Relaxed crystal structures

Sc2Ni3Be (R-3m), relaxed in r2SCAN:
{"group": "R-3m", "cell": {"a": 4.947, "c": 11.127}, "sites": [["Sc", "6c", 0, 0, 0.3726], ["Ni", "9d", 0.5, 0, 0.5], ["Be", "3a", 0, 0, 0]]}

Sc2RuZn3 (P63/mmc), relaxed in r2SCAN:
{"group": "P6_3/mmc", "cell": {"a": 5.055, "c": 8.776}, "sites": [["Sc", "4f", "1/3", "2/3", 0.0537], ["Zn", "6h", 0.8332, 0.6664, 0.25], ["Ru", "2a", 0, 0, 0]]}
